Relaxed structures from a DFT study of an adlayer of NO on Ru(0001)

They can include metastable forms and reference structures, such as a clean host or a free molecule. Learned potentials proposed many of the starting structures, and made any amorphous part.

A slab (NORu64), relaxed in rev-vdW-DF2 with the first 32 atoms held:
66
Lattice="10.8425 0 0 -5.4212 9.3898 0 0 0 22.5" pbc="T T F"
Ru 0 1.565 6
Ru 2.711 1.565 6
Ru 5.421 1.565 6
Ru 8.132 1.565 6
Ru -1.355 3.912 6
Ru 1.355 3.912 6
Ru 4.066 3.912 6
Ru 6.777 3.912 6
Ru -2.711 6.26 6
Ru 0 6.26 6
Ru 2.711 6.26 6
Ru 5.421 6.26 6
Ru -4.066 8.607 6
Ru -1.355 8.607 6
Ru 1.355 8.607 6
Ru 4.066 8.607 6
Ru 1.355 0.783 8.138
Ru 4.066 0.783 8.138
Ru 6.777 0.783 8.138
Ru 9.487 0.783 8.138
Ru 0 3.13 8.138
Ru 2.711 3.13 8.138
Ru 5.421 3.13 8.138
Ru 8.132 3.13 8.138
Ru -1.355 5.477 8.138
Ru 1.355 5.477 8.138
Ru 4.066 5.477 8.138
Ru 6.777 5.477 8.138
Ru -2.711 7.825 8.138
Ru 0 7.825 8.138
Ru 2.711 7.825 8.138
Ru 5.421 7.825 8.138
Ru 0.014 1.565 10.267
Ru 2.709 1.566 10.268
Ru 5.434 1.555 10.276
Ru 8.132 1.556 10.276
Ru -1.348 3.908 10.266
Ru 1.362 3.9 10.267
Ru 4.072 3.906 10.266
Ru 6.782 3.909 10.266
Ru -2.705 6.257 10.266
Ru 0.008 6.264 10.276
Ru 2.712 6.262 10.278
Ru 5.428 6.256 10.265
Ru -4.058 8.605 10.266
Ru -1.34 8.601 10.276
Ru 1.361 8.604 10.254
Ru 4.065 8.605 10.278
Ru 1.356 0.769 12.33
Ru 4.028 0.805 12.327
Ru 9.532 0.808 12.328
Ru -0.003 3.131 12.328
Ru 2.722 3.136 12.33
Ru 5.428 3.119 12.329
Ru 8.13 3.12 12.329
Ru 1.356 5.425 12.328
Ru -1.348 5.484 12.329
Ru 4.062 5.486 12.328
Ru 6.777 5.477 12.328
Ru -2.698 7.824 12.329
Ru 5.412 7.824 12.328
Ru 6.778 0.842 12.416
Ru -0.05 7.794 12.416
Ru 2.762 7.795 12.409
N 1.361 8.604 13.646
O 1.349 8.611 14.873

A slab (NORu64), relaxed in rev-vdW-DF2 with the first 32 atoms held:
66
Lattice="10.8425 0 0 -5.4212 9.3898 0 0 0 22.5" pbc="T T F"
Ru 0 1.565 6
Ru 2.711 1.565 6
Ru 5.421 1.565 6
Ru 8.132 1.565 6
Ru -1.355 3.912 6
Ru 1.355 3.912 6
Ru 4.066 3.912 6
Ru 6.777 3.912 6
Ru -2.711 6.26 6
Ru 0 6.26 6
Ru 2.711 6.26 6
Ru 5.421 6.26 6
Ru -4.066 8.607 6
Ru -1.355 8.607 6
Ru 1.355 8.607 6
Ru 4.066 8.607 6
Ru 1.355 0.783 8.138
Ru 4.066 0.783 8.138
Ru 6.777 0.783 8.138
Ru 9.487 0.783 8.138
Ru 0 3.13 8.138
Ru 2.711 3.13 8.138
Ru 5.421 3.13 8.138
Ru 8.132 3.13 8.138
Ru -1.355 5.477 8.138
Ru 1.355 5.477 8.138
Ru 4.066 5.477 8.138
Ru 6.777 5.477 8.138
Ru -2.711 7.825 8.138
Ru 0 7.825 8.138
Ru 2.711 7.825 8.138
Ru 5.421 7.825 8.138
Ru 0.014 1.565 10.261
Ru 2.716 1.57 10.26
Ru 5.423 1.564 10.263
Ru 8.139 1.557 10.267
Ru -1.348 3.906 10.277
Ru 1.37 3.904 10.261
Ru 4.065 3.905 10.259
Ru 6.783 3.908 10.276
Ru 2.718 6.248 10.261
Ru -2.704 6.256 10.269
Ru 0.009 6.257 10.277
Ru 5.427 6.255 10.276
Ru -4.059 8.604 10.276
Ru -1.348 8.604 10.276
Ru 1.366 8.605 10.267
Ru 4.069 8.605 10.266
Ru 1.349 0.753 12.329
Ru 4.078 0.758 12.326
Ru 6.778 0.781 12.33
Ru 9.491 0.782 12.331
Ru -0.022 3.131 12.327
Ru 5.449 3.131 12.326
Ru 8.133 3.121 12.326
Ru -1.352 5.475 12.331
Ru 1.344 5.495 12.327
Ru 4.088 5.498 12.329
Ru 6.78 5.476 12.333
Ru -2.708 7.822 12.333
Ru 0.008 7.828 12.326
Ru 2.713 7.822 12.331
Ru 5.419 7.826 12.323
Ru 2.712 3.129 12.605
N 2.715 3.128 14.368
O 2.715 3.127 15.536

A slab (NORu64), relaxed in rev-vdW-DF2 with the first 32 atoms held:
66
Lattice="10.8425 0 0 -5.4212 9.3898 0 0 0 22.5" pbc="T T F"
Ru 0 1.565 6
Ru 2.711 1.565 6
Ru 5.421 1.565 6
Ru 8.132 1.565 6
Ru -1.355 3.912 6
Ru 1.355 3.912 6
Ru 4.066 3.912 6
Ru 6.777 3.912 6
Ru -2.711 6.26 6
Ru 0 6.26 6
Ru 2.711 6.26 6
Ru 5.421 6.26 6
Ru -4.066 8.607 6
Ru -1.355 8.607 6
Ru 1.355 8.607 6
Ru 4.066 8.607 6
Ru 1.355 0.783 8.138
Ru 4.066 0.783 8.138
Ru 6.777 0.783 8.138
Ru 9.487 0.783 8.138
Ru 0 3.13 8.138
Ru 2.711 3.13 8.138
Ru 5.421 3.13 8.138
Ru 8.132 3.13 8.138
Ru -1.355 5.477 8.138
Ru 1.355 5.477 8.138
Ru 4.066 5.477 8.138
Ru 6.777 5.477 8.138
Ru -2.711 7.825 8.138
Ru 0 7.825 8.138
Ru 2.711 7.825 8.138
Ru 5.421 7.825 8.138
Ru 0 1.565 10.242
Ru 5.432 1.568 10.244
Ru -2.707 6.249 10.244
Ru 2.718 1.558 10.277
Ru 8.14 1.56 10.274
Ru -1.347 3.908 10.274
Ru 1.359 3.905 10.266
Ru 4.076 3.905 10.266
Ru 6.782 3.909 10.27
Ru 0.002 6.254 10.266
Ru 2.716 6.257 10.264
Ru 5.433 6.255 10.266
Ru -4.056 8.605 10.277
Ru -1.352 8.606 10.274
Ru 1.361 8.609 10.266
Ru 4.074 8.608 10.266
Ru 6.772 0.777 12.325
Ru 9.493 0.775 12.327
Ru 0.01 3.128 12.327
Ru 5.418 3.125 12.328
Ru 8.134 3.129 12.332
Ru 2.717 3.168 12.332
Ru -1.353 5.484 12.325
Ru 1.355 5.476 12.326
Ru 4.066 5.477 12.324
Ru 6.779 5.483 12.328
Ru 0.035 7.805 12.329
Ru 2.712 7.825 12.326
Ru 5.391 7.8 12.332
Ru 1.354 0.784 12.409
Ru 4.07 0.78 12.415
Ru -2.706 7.823 12.416
N 2.711 0 13.761
O 2.715 -0.001 14.978

A slab (N4O4Ru64), relaxed in rev-vdW-DF2 with the first 32 atoms held:
72
Lattice="10.8425 0 0 -5.4212 9.3898 0 0 0 22.5" pbc="T T F"
Ru 0 1.565 6
Ru 2.711 1.565 6
Ru 5.421 1.565 6
Ru 8.132 1.565 6
Ru -1.355 3.912 6
Ru 1.355 3.912 6
Ru 4.066 3.912 6
Ru 6.777 3.912 6
Ru -2.711 6.26 6
Ru 0 6.26 6
Ru 2.711 6.26 6
Ru 5.421 6.26 6
Ru -4.066 8.607 6
Ru -1.355 8.607 6
Ru 1.355 8.607 6
Ru 4.066 8.607 6
Ru 1.355 0.783 8.138
Ru 4.066 0.783 8.138
Ru 6.777 0.783 8.138
Ru 9.487 0.783 8.138
Ru 0 3.13 8.138
Ru 2.711 3.13 8.138
Ru 5.421 3.13 8.138
Ru 8.132 3.13 8.138
Ru -1.355 5.477 8.138
Ru 1.355 5.477 8.138
Ru 4.066 5.477 8.138
Ru 6.777 5.477 8.138
Ru -2.711 7.825 8.138
Ru 0 7.825 8.138
Ru 2.711 7.825 8.138
Ru 5.421 7.825 8.138
Ru 0.011 1.565 10.279
Ru 2.699 1.572 10.274
Ru 5.433 1.565 10.279
Ru 8.12 1.572 10.274
Ru -1.349 3.909 10.253
Ru 1.362 3.903 10.279
Ru 4.072 3.909 10.253
Ru 6.783 3.903 10.279
Ru -2.699 6.259 10.279
Ru -0.012 6.267 10.274
Ru 2.722 6.259 10.279
Ru 5.409 6.267 10.274
Ru -4.06 8.604 10.253
Ru -1.349 8.598 10.279
Ru 1.361 8.604 10.253
Ru 4.072 8.598 10.279
Ru 4.062 0.785 12.3
Ru 9.483 0.785 12.3
Ru 1.351 5.48 12.3
Ru 6.772 5.48 12.3
Ru 1.355 0.83 12.404
Ru 6.776 0.831 12.404
Ru 0.05 3.102 12.4
Ru 2.668 3.107 12.403
Ru 5.472 3.102 12.4
Ru 8.09 3.107 12.403
Ru -1.356 5.526 12.404
Ru 4.066 5.526 12.404
Ru -2.661 7.797 12.4
Ru -0.042 7.802 12.403
Ru 2.761 7.797 12.4
Ru 5.38 7.802 12.403
N -1.357 3.913 13.665
N 4.063 3.913 13.665
N -4.069 8.608 13.665
N 1.353 8.608 13.665
O -1.342 3.904 14.886
O 4.078 3.904 14.886
O -4.053 8.599 14.886
O 1.368 8.599 14.886

A slab (N4O4Ru64), relaxed in rev-vdW-DF2 with the first 32 atoms held:
72
Lattice="10.8425 0 0 -5.4212 9.3898 0 0 0 22.5" pbc="T T F"
Ru 0 1.565 6
Ru 2.711 1.565 6
Ru 5.421 1.565 6
Ru 8.132 1.565 6
Ru -1.355 3.912 6
Ru 1.355 3.912 6
Ru 4.066 3.912 6
Ru 6.777 3.912 6
Ru -2.711 6.26 6
Ru 0 6.26 6
Ru 2.711 6.26 6
Ru 5.421 6.26 6
Ru -4.066 8.607 6
Ru -1.355 8.607 6
Ru 1.355 8.607 6
Ru 4.066 8.607 6
Ru 1.355 0.783 8.138
Ru 4.066 0.783 8.138
Ru 6.777 0.783 8.138
Ru 9.487 0.783 8.138
Ru 0 3.13 8.138
Ru 2.711 3.13 8.138
Ru 5.421 3.13 8.138
Ru 8.132 3.13 8.138
Ru -1.355 5.477 8.138
Ru 1.355 5.477 8.138
Ru 4.066 5.477 8.138
Ru 6.777 5.477 8.138
Ru -2.711 7.825 8.138
Ru 0 7.825 8.138
Ru 2.711 7.825 8.138
Ru 5.421 7.825 8.138
Ru 2.691 1.573 10.234
Ru -1.371 3.923 10.23
Ru 5.427 6.251 10.239
Ru 1.355 8.612 10.235
Ru 5.427 1.544 10.285
Ru 0.013 1.564 10.28
Ru 8.124 1.572 10.288
Ru 1.367 3.904 10.283
Ru 4.059 3.914 10.282
Ru 6.787 3.907 10.259
Ru -2.705 6.247 10.272
Ru -0.005 6.265 10.281
Ru 2.727 6.252 10.29
Ru -4.067 8.618 10.29
Ru -1.344 8.608 10.282
Ru 4.072 8.6 10.297
Ru 9.543 0.773 12.321
Ru 5.484 3.093 12.317
Ru 1.414 5.441 12.323
Ru -2.649 7.787 12.325
Ru 1.311 0.758 12.399
Ru 4.082 0.771 12.36
Ru 6.792 0.856 12.403
Ru 0.016 3.127 12.359
Ru 8.069 3.107 12.404
Ru 2.726 3.212 12.406
Ru 4.009 5.442 12.406
Ru -1.356 5.55 12.401
Ru 6.796 5.467 12.381
Ru -0.054 7.78 12.401
Ru 2.735 7.812 12.363
Ru 5.431 7.886 12.379
N 2.674 1.602 13.6
N -1.403 3.949 13.6
N 5.416 6.212 13.605
N 1.309 8.637 13.592
O 2.14 8.163 14.449
O 3.469 1.131 14.48
O -0.611 3.491 14.488
O 5.423 7.119 14.498

A slab (N4O4Ru64), relaxed in rev-vdW-DF2 with the first 32 atoms held:
72
Lattice="10.8425 0 0 -5.4212 9.3898 0 0 0 22.5" pbc="T T F"
Ru 0 1.565 6
Ru 2.711 1.565 6
Ru 5.421 1.565 6
Ru 8.132 1.565 6
Ru -1.355 3.912 6
Ru 1.355 3.912 6
Ru 4.066 3.912 6
Ru 6.777 3.912 6
Ru -2.711 6.26 6
Ru 0 6.26 6
Ru 2.711 6.26 6
Ru 5.421 6.26 6
Ru -4.066 8.607 6
Ru -1.355 8.607 6
Ru 1.355 8.607 6
Ru 4.066 8.607 6
Ru 1.355 0.783 8.138
Ru 4.066 0.783 8.138
Ru 6.777 0.783 8.138
Ru 9.487 0.783 8.138
Ru 0 3.13 8.138
Ru 2.711 3.13 8.138
Ru 5.421 3.13 8.138
Ru 8.132 3.13 8.138
Ru -1.355 5.477 8.138
Ru 1.355 5.477 8.138
Ru 4.066 5.477 8.138
Ru 6.777 5.477 8.138
Ru -2.711 7.825 8.138
Ru 0 7.825 8.138
Ru 2.711 7.825 8.138
Ru 5.421 7.825 8.138
Ru -1.355 3.912 10.241
Ru 4.078 3.915 10.239
Ru -4.062 8.595 10.239
Ru 0.003 1.56 10.265
Ru 2.71 1.565 10.26
Ru 5.427 1.571 10.269
Ru 8.13 1.575 10.268
Ru 1.361 3.912 10.265
Ru 6.784 3.9 10.291
Ru -2.696 6.26 10.291
Ru -0.01 6.256 10.268
Ru 2.728 6.252 10.265
Ru 5.41 6.266 10.288
Ru -1.357 8.599 10.269
Ru 1.363 8.603 10.264
Ru 4.082 8.596 10.265
Ru 4.134 0.743 12.315
Ru 9.416 0.738 12.314
Ru 6.777 0.801 12.324
Ru 6.774 5.479 12.309
Ru 1.358 5.561 12.314
Ru -0.016 7.815 12.324
Ru 2.736 7.81 12.324
Ru 1.358 0.822 12.449
Ru 0.039 3.107 12.441
Ru 2.678 3.108 12.449
Ru 5.46 3.095 12.4
Ru 8.097 3.097 12.407
Ru -1.344 5.524 12.407
Ru 4.053 5.52 12.407
Ru -2.661 7.809 12.4
Ru 5.377 7.815 12.407
N -1.354 3.912 13.692
N 4.074 3.914 13.698
N -4.064 8.599 13.698
N 1.362 2.343 13.882
O -1.45 3.966 14.907
O 4.174 3.958 14.912
O -4.052 8.491 14.911
O 1.361 2.344 15.087

A slab (N4O4Ru64), relaxed in rev-vdW-DF2 with the first 32 atoms held:
72
Lattice="10.8425 0 0 -5.4212 9.3898 0 0 0 22.5" pbc="T T F"
Ru 0 1.565 6
Ru 2.711 1.565 6
Ru 5.421 1.565 6
Ru 8.132 1.565 6
Ru -1.355 3.912 6
Ru 1.355 3.912 6
Ru 4.066 3.912 6
Ru 6.777 3.912 6
Ru -2.711 6.26 6
Ru 0 6.26 6
Ru 2.711 6.26 6
Ru 5.421 6.26 6
Ru -4.066 8.607 6
Ru -1.355 8.607 6
Ru 1.355 8.607 6
Ru 4.066 8.607 6
Ru 1.355 0.783 8.138
Ru 4.066 0.783 8.138
Ru 6.777 0.783 8.138
Ru 9.487 0.783 8.138
Ru 0 3.13 8.138
Ru 2.711 3.13 8.138
Ru 5.421 3.13 8.138
Ru 8.132 3.13 8.138
Ru -1.355 5.477 8.138
Ru 1.355 5.477 8.138
Ru 4.066 5.477 8.138
Ru 6.777 5.477 8.138
Ru -2.711 7.825 8.138
Ru 0 7.825 8.138
Ru 2.711 7.825 8.138
Ru 5.421 7.825 8.138
Ru -1.358 3.894 10.244
Ru 4.065 3.918 10.242
Ru -4.048 8.605 10.239
Ru 1.362 8.594 10.243
Ru 0.016 1.568 10.28
Ru 2.702 1.572 10.28
Ru 5.445 1.574 10.301
Ru 8.127 1.568 10.281
Ru 1.354 3.888 10.28
Ru 6.78 3.897 10.284
Ru -2.696 6.267 10.285
Ru -0.016 6.27 10.286
Ru 2.715 6.26 10.27
Ru 5.406 6.266 10.288
Ru -1.352 8.597 10.275
Ru 4.064 8.579 10.287
Ru 4.068 0.79 12.303
Ru 9.49 0.772 12.301
Ru 1.347 5.47 12.297
Ru 6.778 5.481 12.305
Ru 6.795 0.828 12.376
Ru 1.347 0.861 12.407
Ru 0.082 3.092 12.413
Ru 2.65 3.079 12.408
Ru 5.469 3.117 12.374
Ru 8.101 3.116 12.392
Ru -1.354 5.538 12.38
Ru 4.056 5.538 12.402
Ru -2.653 7.792 12.4
Ru -0.067 7.812 12.396
Ru 2.769 7.784 12.409
Ru 5.373 7.793 12.381
N -1.344 3.836 13.605
N 4.006 3.939 13.602
N 1.346 8.541 13.6
N -3.998 8.647 13.596
O 6.766 0.097 14.465
O 4.843 3.465 14.454
O -1.36 4.795 14.457
O 6.021 8.153 14.45

A slab (N6O6Ru64), relaxed in rev-vdW-DF2 with the first 32 atoms held:
76
Lattice="10.8425 0 0 -5.4212 9.3898 0 0 0 22.5" pbc="T T F"
Ru 0 1.565 6
Ru 2.711 1.565 6
Ru 5.421 1.565 6
Ru 8.132 1.565 6
Ru -1.355 3.912 6
Ru 1.355 3.912 6
Ru 4.066 3.912 6
Ru 6.777 3.912 6
Ru -2.711 6.26 6
Ru 0 6.26 6
Ru 2.711 6.26 6
Ru 5.421 6.26 6
Ru -4.066 8.607 6
Ru -1.355 8.607 6
Ru 1.355 8.607 6
Ru 4.066 8.607 6
Ru 1.355 0.783 8.138
Ru 4.066 0.783 8.138
Ru 6.777 0.783 8.138
Ru 9.487 0.783 8.138
Ru 0 3.13 8.138
Ru 2.711 3.13 8.138
Ru 5.421 3.13 8.138
Ru 8.132 3.13 8.138
Ru -1.355 5.477 8.138
Ru 1.355 5.477 8.138
Ru 4.066 5.477 8.138
Ru 6.777 5.477 8.138
Ru -2.711 7.825 8.138
Ru 0 7.825 8.138
Ru 2.711 7.825 8.138
Ru 5.421 7.825 8.138
Ru -1.358 3.904 10.236
Ru 4.079 3.916 10.239
Ru -4.069 8.599 10.236
Ru 1.369 8.611 10.239
Ru 0.008 1.563 10.27
Ru 2.701 1.568 10.262
Ru 5.428 1.56 10.267
Ru 8.124 1.575 10.282
Ru 1.359 3.904 10.264
Ru 6.787 3.9 10.282
Ru -2.702 6.258 10.27
Ru -0.01 6.263 10.262
Ru 2.717 6.255 10.266
Ru 5.413 6.27 10.281
Ru -1.351 8.599 10.264
Ru 4.077 8.595 10.282
Ru 4.096 0.804 12.292
Ru 9.45 0.765 12.307
Ru 1.385 5.499 12.292
Ru 6.739 5.46 12.307
Ru 1.352 0.818 12.449
Ru 6.771 0.823 12.403
Ru 0.032 3.108 12.443
Ru 5.456 3.101 12.399
Ru 8.093 3.109 12.4
Ru -1.359 5.513 12.449
Ru 4.059 5.517 12.403
Ru -2.679 7.803 12.444
Ru 2.745 7.796 12.399
Ru 5.383 7.804 12.399
Ru 2.672 3.105 12.461
Ru -0.038 7.8 12.46
N -1.346 3.914 13.742
N 4.059 3.909 13.722
N -4.056 8.61 13.743
N 1.349 8.602 13.72
N 1.363 2.342 13.895
N -1.349 7.038 13.895
O -1.455 3.848 14.948
O 4.155 3.957 14.931
O -4.166 8.545 14.95
O 1.444 8.651 14.931
O 1.356 2.34 15.098
O -1.355 7.035 15.097

A slab (N6O6Ru64), relaxed in rev-vdW-DF2 with the first 32 atoms held:
76
Lattice="10.8425 0 0 -5.4212 9.3898 0 0 0 22.5" pbc="T T F"
Ru 0 1.565 6
Ru 2.711 1.565 6
Ru 5.421 1.565 6
Ru 8.132 1.565 6
Ru -1.355 3.912 6
Ru 1.355 3.912 6
Ru 4.066 3.912 6
Ru 6.777 3.912 6
Ru -2.711 6.26 6
Ru 0 6.26 6
Ru 2.711 6.26 6
Ru 5.421 6.26 6
Ru -4.066 8.607 6
Ru -1.355 8.607 6
Ru 1.355 8.607 6
Ru 4.066 8.607 6
Ru 1.355 0.783 8.138
Ru 4.066 0.783 8.138
Ru 6.777 0.783 8.138
Ru 9.487 0.783 8.138
Ru 0 3.13 8.138
Ru 2.711 3.13 8.138
Ru 5.421 3.13 8.138
Ru 8.132 3.13 8.138
Ru -1.355 5.477 8.138
Ru 1.355 5.477 8.138
Ru 4.066 5.477 8.138
Ru 6.777 5.477 8.138
Ru -2.711 7.825 8.138
Ru 0 7.825 8.138
Ru 2.711 7.825 8.138
Ru 5.421 7.825 8.138
Ru -1.357 3.894 10.227
Ru -4.081 8.617 10.242
Ru 1.37 8.618 10.228
Ru 0.009 1.559 10.282
Ru 2.704 1.56 10.275
Ru 5.434 1.565 10.272
Ru 8.127 1.568 10.277
Ru 1.36 3.906 10.284
Ru 4.072 3.909 10.259
Ru 6.782 3.902 10.272
Ru -2.699 6.26 10.262
Ru -0.016 6.269 10.263
Ru 2.719 6.259 10.284
Ru 5.423 6.269 10.276
Ru -1.349 8.597 10.262
Ru 4.075 8.603 10.283
Ru 4.065 0.821 12.292
Ru 1.38 5.462 12.298
Ru 6.742 5.459 12.293
Ru 1.385 0.81 12.392
Ru 6.772 0.843 12.391
Ru 0.076 3.116 12.384
Ru 2.699 3.111 12.4
Ru 5.479 3.097 12.41
Ru 8.077 3.103 12.39
Ru -1.349 5.541 12.435
Ru 4.076 5.495 12.4
Ru -2.663 7.797 12.443
Ru -0.054 7.787 12.435
Ru 2.76 7.766 12.384
Ru 5.411 7.784 12.394
Ru 9.485 0.784 12.578
N -1.396 3.932 13.605
N 1.317 8.631 13.605
N 4.093 3.896 13.686
N -4.022 8.583 13.696
N -1.36 7.042 13.884
N 9.517 0.764 14.344
O -0.621 3.548 14.53
O 2.035 8.153 14.532
O 4.065 3.91 14.905
O -4.139 8.646 14.909
O -1.355 7.039 15.091
O 9.544 0.747 15.501

A slab (N6O6Ru64), relaxed in rev-vdW-DF2 with the first 32 atoms held:
76
Lattice="10.8425 0 0 -5.4212 9.3898 0 0 0 22.5" pbc="T T F"
Ru 0 1.565 6
Ru 2.711 1.565 6
Ru 5.421 1.565 6
Ru 8.132 1.565 6
Ru -1.355 3.912 6
Ru 1.355 3.912 6
Ru 4.066 3.912 6
Ru 6.777 3.912 6
Ru -2.711 6.26 6
Ru 0 6.26 6
Ru 2.711 6.26 6
Ru 5.421 6.26 6
Ru -4.066 8.607 6
Ru -1.355 8.607 6
Ru 1.355 8.607 6
Ru 4.066 8.607 6
Ru 1.355 0.783 8.138
Ru 4.066 0.783 8.138
Ru 6.777 0.783 8.138
Ru 9.487 0.783 8.138
Ru 0 3.13 8.138
Ru 2.711 3.13 8.138
Ru 5.421 3.13 8.138
Ru 8.132 3.13 8.138
Ru -1.355 5.477 8.138
Ru 1.355 5.477 8.138
Ru 4.066 5.477 8.138
Ru 6.777 5.477 8.138
Ru -2.711 7.825 8.138
Ru 0 7.825 8.138
Ru 2.711 7.825 8.138
Ru 5.421 7.825 8.138
Ru -1.349 3.905 10.247
Ru -4.066 8.611 10.239
Ru 0.015 1.563 10.279
Ru 2.716 1.561 10.266
Ru 5.434 1.563 10.274
Ru 8.117 1.576 10.274
Ru 1.35 3.909 10.273
Ru 4.078 3.909 10.258
Ru 6.783 3.902 10.264
Ru -2.705 6.26 10.265
Ru -0.009 6.257 10.264
Ru 2.717 6.256 10.273
Ru 5.421 6.272 10.259
Ru -1.35 8.61 10.269
Ru 1.37 8.614 10.25
Ru 4.077 8.597 10.273
Ru 9.47 0.785 12.302
Ru 6.737 5.446 12.295
Ru 1.379 5.459 12.296
Ru 1.367 0.823 12.396
Ru 4.035 0.8 12.379
Ru 0.035 3.101 12.396
Ru 2.645 3.121 12.399
Ru 8.123 3.131 12.396
Ru -1.365 5.503 12.446
Ru 4.071 5.522 12.392
Ru -0.023 7.768 12.443
Ru 2.753 7.795 12.388
Ru 5.391 7.8 12.395
Ru 6.801 0.774 12.482
Ru 5.449 3.153 12.488
Ru -2.672 7.797 12.452
N 5.397 1.549 13.745
N -1.347 3.913 13.719
N 3.957 3.998 13.726
N -4.068 8.607 13.703
N 1.389 8.472 13.757
N -1.359 7.093 13.89
O 5.21 1.428 14.939
O -1.342 3.816 14.93
O 3.892 4.027 14.937
O -4.166 8.652 14.914
O 1.482 8.426 14.964
O -1.349 7.084 15.092

A slab (N6O6Ru64), relaxed in rev-vdW-DF2 with the first 32 atoms held:
76
Lattice="10.8425 0 0 -5.4212 9.3898 0 0 0 22.5" pbc="T T F"
Ru 0 1.565 6
Ru 2.711 1.565 6
Ru 5.421 1.565 6
Ru 8.132 1.565 6
Ru -1.355 3.912 6
Ru 1.355 3.912 6
Ru 4.066 3.912 6
Ru 6.777 3.912 6
Ru -2.711 6.26 6
Ru 0 6.26 6
Ru 2.711 6.26 6
Ru 5.421 6.26 6
Ru -4.066 8.607 6
Ru -1.355 8.607 6
Ru 1.355 8.607 6
Ru 4.066 8.607 6
Ru 1.355 0.783 8.138
Ru 4.066 0.783 8.138
Ru 6.777 0.783 8.138
Ru 9.487 0.783 8.138
Ru 0 3.13 8.138
Ru 2.711 3.13 8.138
Ru 5.421 3.13 8.138
Ru 8.132 3.13 8.138
Ru -1.355 5.477 8.138
Ru 1.355 5.477 8.138
Ru 4.066 5.477 8.138
Ru 6.777 5.477 8.138
Ru -2.711 7.825 8.138
Ru 0 7.825 8.138
Ru 2.711 7.825 8.138
Ru 5.421 7.825 8.138
Ru -1.348 3.892 10.242
Ru 4.08 3.912 10.237
Ru -4.074 8.616 10.242
Ru 1.375 8.613 10.237
Ru 0.006 1.562 10.28
Ru 2.694 1.563 10.282
Ru 5.442 1.56 10.274
Ru 8.127 1.566 10.277
Ru 1.349 3.9 10.281
Ru 6.791 3.903 10.274
Ru -2.696 6.261 10.268
Ru -0.006 6.262 10.262
Ru 2.724 6.272 10.278
Ru 5.417 6.269 10.274
Ru -1.35 8.603 10.263
Ru 4.069 8.602 10.282
Ru 4.064 0.816 12.295
Ru 1.382 5.459 12.295
Ru 6.751 5.462 12.292
Ru 1.372 0.803 12.392
Ru 6.751 0.823 12.394
Ru 0.035 3.132 12.396
Ru 2.658 3.099 12.373
Ru 5.489 3.075 12.397
Ru 8.082 3.132 12.396
Ru -1.349 5.519 12.447
Ru 4.056 5.55 12.399
Ru -2.669 7.807 12.439
Ru -0.036 7.801 12.447
Ru 2.745 7.772 12.399
Ru 5.396 7.778 12.394
Ru 9.479 0.78 12.555
N 4.158 3.953 13.608
N -1.366 3.938 13.703
N -4.045 8.576 13.702
N 1.33 8.589 13.693
N -1.358 7.043 13.881
N 9.497 0.776 14.328
O 3.315 3.463 14.437
O -1.332 3.823 14.917
O 1.449 8.633 14.908
O -4.125 8.655 14.917
O -1.36 7.046 15.085
O 9.508 0.771 15.485

A slab (N8O8Ru64), relaxed in rev-vdW-DF2 with the first 32 atoms held:
80
Lattice="10.8425 0 0 -5.4212 9.3898 0 0 0 22.5" pbc="T T F"
Ru 0 1.565 6
Ru 2.711 1.565 6
Ru 5.421 1.565 6
Ru 8.132 1.565 6
Ru -1.355 3.912 6
Ru 1.355 3.912 6
Ru 4.066 3.912 6
Ru 6.777 3.912 6
Ru -2.711 6.26 6
Ru 0 6.26 6
Ru 2.711 6.26 6
Ru 5.421 6.26 6
Ru -4.066 8.607 6
Ru -1.355 8.607 6
Ru 1.355 8.607 6
Ru 4.066 8.607 6
Ru 1.355 0.783 8.138
Ru 4.066 0.783 8.138
Ru 6.777 0.783 8.138
Ru 9.487 0.783 8.138
Ru 0 3.13 8.138
Ru 2.711 3.13 8.138
Ru 5.421 3.13 8.138
Ru 8.132 3.13 8.138
Ru -1.355 5.477 8.138
Ru 1.355 5.477 8.138
Ru 4.066 5.477 8.138
Ru 6.777 5.477 8.138
Ru -2.711 7.825 8.138
Ru 0 7.825 8.138
Ru 2.711 7.825 8.138
Ru 5.421 7.825 8.138
Ru -1.354 3.908 10.239
Ru 4.08 3.905 10.243
Ru -4.059 8.607 10.233
Ru 1.361 8.618 10.245
Ru 0.009 1.559 10.264
Ru 2.714 1.564 10.262
Ru 5.43 1.565 10.28
Ru 8.124 1.574 10.262
Ru 1.351 3.905 10.254
Ru 6.783 3.9 10.259
Ru -2.707 6.262 10.264
Ru -0.006 6.255 10.255
Ru 2.723 6.258 10.26
Ru 5.418 6.272 10.253
Ru -1.35 8.608 10.266
Ru 4.077 8.598 10.253
Ru 9.429 0.799 12.292
Ru 6.757 5.42 12.291
Ru 1.347 5.472 12.275
Ru 1.35 0.817 12.444
Ru 4.052 0.778 12.379
Ru 0.018 3.1 12.448
Ru 8.124 3.128 12.39
Ru -1.369 5.506 12.449
Ru -2.682 7.799 12.442
Ru 5.386 7.806 12.433
Ru 6.811 0.783 12.473
Ru 2.644 3.139 12.452
Ru 5.443 3.158 12.469
Ru 4.068 5.509 12.457
Ru -0.026 7.76 12.45
Ru 2.741 7.806 12.451
N 5.393 1.548 13.717
N -1.337 3.92 13.758
N 3.894 4.026 13.825
N 1.377 8.416 13.818
N -4.075 8.598 13.776
N 1.402 2.291 13.895
N -1.373 7.104 13.894
N 4.103 7.051 13.889
O 5.181 1.428 14.911
O -1.443 3.858 14.963
O 3.923 4.012 15.028
O 1.38 8.442 15.021
O -4.078 8.596 14.984
O 1.394 2.299 15.095
O -1.369 7.091 15.095
O 4.103 7.052 15.09
